Relaxed structures: P42/mnm ZnSb2O6(100) on P42/mnm TiO2(100)

1 cell of ZnSb2O6(100) on 3 of TiO2(100), with [010] along [010]; the film is strained by −1.7% and −4.6% in the plane and +3.7% along its normal. The learned potential PET-MAD placed the film on the substrate, for up to three pairs of terminations. DFT then relaxed up to 6 Å on each side of the interface, with the rest of the substrate held and the rest of the film rigid, and the same atoms of each slab alone.

The interface (96 O, 16 Sb, 24 Ti and 8 Zn atoms), relaxed in r2SCAN+rVV10:
144
Lattice="0 4.5875 0 -8.8722 0 0 0 0 51.2" pbc="T T F"
O -5.917 1.715 6.884
O -2.959 1.715 6.884
O -0.002 1.715 6.884
Ti -7.397 2.211 7.859
Ti -4.44 2.211 7.859
Ti -1.482 2.211 7.859
O -8.87 3.413 8.641
O -5.912 3.413 8.641
O -2.955 3.413 8.641
O -7.392 1.005 9.227
O -4.435 1.005 9.227
O -1.478 1.005 9.227
Ti -5.925 4.555 10.101
Ti -2.967 4.555 10.101
Ti -0.01 4.555 10.101
O -7.394 3.74 10.995
O -4.437 3.74 10.995
O -1.479 3.74 10.995
O -5.914 1.45 11.509
O -2.957 1.45 11.509
O 0.001 1.45 11.509
Ti -7.394 2.294 12.414
Ti -4.436 2.294 12.414
Ti -1.479 2.294 12.414
O -5.915 3.192 13.312
O -2.957 3.192 13.312
O 0 3.192 13.312
O -7.394 0.898 13.81
O -4.436 0.898 13.81
O -1.479 0.898 13.81
Ti -5.915 0 14.708
Ti -2.957 0 14.708
Ti 0 0 14.708
O -7.394 3.689 15.606
O -4.436 3.689 15.606
O -1.479 3.689 15.606
O -5.915 1.396 16.104
O -2.957 1.396 16.104
O 0 1.396 16.104
Ti -7.394 2.294 17.002
Ti -4.436 2.294 17.002
Ti -1.479 2.294 17.002
O -5.915 3.192 17.899
O -2.957 3.192 17.899
O 0 3.192 17.899
O -7.394 0.898 18.397
O -4.436 0.898 18.397
O -1.479 0.898 18.397
Ti -5.915 0 19.295
Ti -2.957 0 19.295
Ti 0 0 19.295
O -7.392 3.683 20.184
O -4.437 3.683 20.184
O -1.479 3.692 20.187
O -5.915 1.387 20.686
O -2.955 1.39 20.698
O -0.003 1.39 20.698
Ti -7.422 2.275 21.562
Ti -4.415 2.274 21.561
Ti -1.482 2.35 21.631
O -8.858 3.205 22.468
O -5.915 3.197 22.462
O -2.972 3.205 22.468
O -7.372 0.907 23.001
O -4.458 0.907 23.001
O -1.479 0.938 23.002
Ti -5.915 4.561 23.763
Ti -2.918 0.027 23.939
Ti -0.04 0.028 23.939
O -1.479 3.73 24.727
O -7.386 3.658 24.775
O -4.444 3.658 24.775
O -8.825 1.348 25.315
O -3.006 1.348 25.315
O -5.915 1.336 25.36
Sb -7.425 2.308 26.241
Sb -4.406 2.307 26.241
Zn -1.479 2.317 26.232
O -5.915 3.204 27.113
O -8.831 3.293 27.165
O -3 3.293 27.163
O -7.429 0.986 27.731
O -4.401 0.987 27.732
O -1.479 0.956 27.797
Sb -8.848 0.019 28.657
Zn -5.916 0.012 28.665
Sb -2.983 0.017 28.656
O -1.479 3.67 29.513
O -7.437 3.626 29.581
O -4.394 3.623 29.576
O -8.832 1.332 30.151
O -2.998 1.33 30.151
O -5.917 1.38 30.21
Sb -7.421 2.31 31.075
Sb -4.41 2.308 31.072
Zn -1.48 2.309 31.074
O -5.913 3.231 31.947
O -8.843 3.255 32.021
O -2.999 3.27 32.012
O -4.407 0.962 32.545
O -1.478 0.937 32.62
O -7.436 0.975 32.553
Sb -8.846 0.014 33.495
Zn -5.916 0.015 33.493
Sb -2.985 0.016 33.492
O -4.396 3.644 34.433
O -7.425 3.658 34.443
O -1.482 3.681 34.367
O -8.832 1.35 34.973
O -5.918 1.39 35.038
O -2.989 1.365 34.963
Sb -7.421 2.31 35.914
Sb -4.41 2.308 35.911
Zn -1.48 2.309 35.914
O -5.913 3.231 36.787
O -8.843 3.255 36.861
O -2.999 3.27 36.852
O -7.436 0.975 37.393
O -4.407 0.962 37.384
O -1.478 0.937 37.459
Sb -8.846 0.014 38.335
Zn -5.916 0.015 38.333
Sb -2.985 0.016 38.332
O -7.426 3.61 39.237
O -4.404 3.611 39.236
O -1.48 3.662 39.189
O -8.825 1.313 39.86
O -3.008 1.316 39.856
O -5.916 1.372 39.917
Zn -1.481 2.272 40.722
Sb -7.41 2.33 40.767
Sb -4.421 2.333 40.765
O -5.916 3.328 41.611
O -8.867 3.369 41.584
O -2.968 3.371 41.585
O -7.454 1.146 42.348
O -4.378 1.148 42.345
O -1.48 1.104 42.477
Sb -8.837 4.547 43.139
Sb -2.996 4.55 43.14
Zn -5.917 4.525 43.375
O -1.481 3.761 44.108
O -7.503 4.005 44.316
O -4.332 4.014 44.319

The strained slab of P42/mnm ZnSb2O6(100) alone (48 O, 16 Sb and 8 Zn atoms), relaxed in r2SCAN+rVV10:
72
Lattice="0 4.5875 0 -8.8722 0 0 0 0 33.6" pbc="T T F"
O -8.764 1.716 7.204
O -3.067 1.711 7.205
O -5.916 1.453 7.429
Zn -1.48 2.24 8.142
Sb -7.428 2.258 8.372
Sb -4.404 2.256 8.372
O -5.915 3.401 9.03
O -8.805 3.442 9.172
O -3.026 3.443 9.169
O -1.48 1.036 9.902
O -7.41 1.082 9.923
O -4.421 1.083 9.925
Sb -8.858 0.043 10.743
Sb -2.974 0.041 10.742
Zn -5.916 4.567 10.778
O -1.479 3.673 11.589
O -7.447 3.617 11.658
O -4.386 3.614 11.653
O -8.837 1.322 12.27
O -2.993 1.32 12.27
O -5.917 1.376 12.321
Sb -7.421 2.315 13.172
Sb -4.41 2.313 13.169
Zn -1.48 2.314 13.172
O -5.913 3.236 14.045
O -8.843 3.26 14.119
O -2.999 3.275 14.11
O -4.407 0.967 14.642
O -1.478 0.942 14.717
O -7.436 0.98 14.651
Sb -8.846 0.019 15.592
Zn -5.916 0.02 15.591
Sb -2.985 0.021 15.59
O -4.396 3.649 16.53
O -7.425 3.663 16.54
O -1.482 3.686 16.465
O -8.832 1.355 17.071
O -5.918 1.395 17.135
O -2.989 1.37 17.061
Sb -7.421 2.315 18.012
Sb -4.41 2.313 18.009
Zn -1.48 2.314 18.012
O -5.913 3.236 18.884
O -2.999 3.275 18.949
O -8.843 3.26 18.959
O -7.436 0.98 19.491
O -4.407 0.967 19.482
O -1.478 0.942 19.557
Sb -8.846 0.019 20.432
Zn -5.916 0.02 20.431
Sb -2.985 0.021 20.43
O -7.427 3.614 21.334
O -4.404 3.616 21.333
O -1.48 3.667 21.287
O -8.825 1.318 21.958
O -3.008 1.321 21.953
O -5.916 1.377 22.015
Zn -1.482 2.277 22.82
Sb -7.41 2.335 22.865
Sb -4.421 2.338 22.863
O -5.916 3.333 23.709
O -8.867 3.373 23.682
O -2.968 3.376 23.683
O -7.454 1.151 24.446
O -4.378 1.153 24.443
O -1.48 1.109 24.574
Sb -8.837 4.552 25.237
Sb -2.996 4.555 25.238
Zn -5.917 4.53 25.473
O -1.481 3.766 26.206
O -7.503 4.01 26.414
O -4.332 4.019 26.416
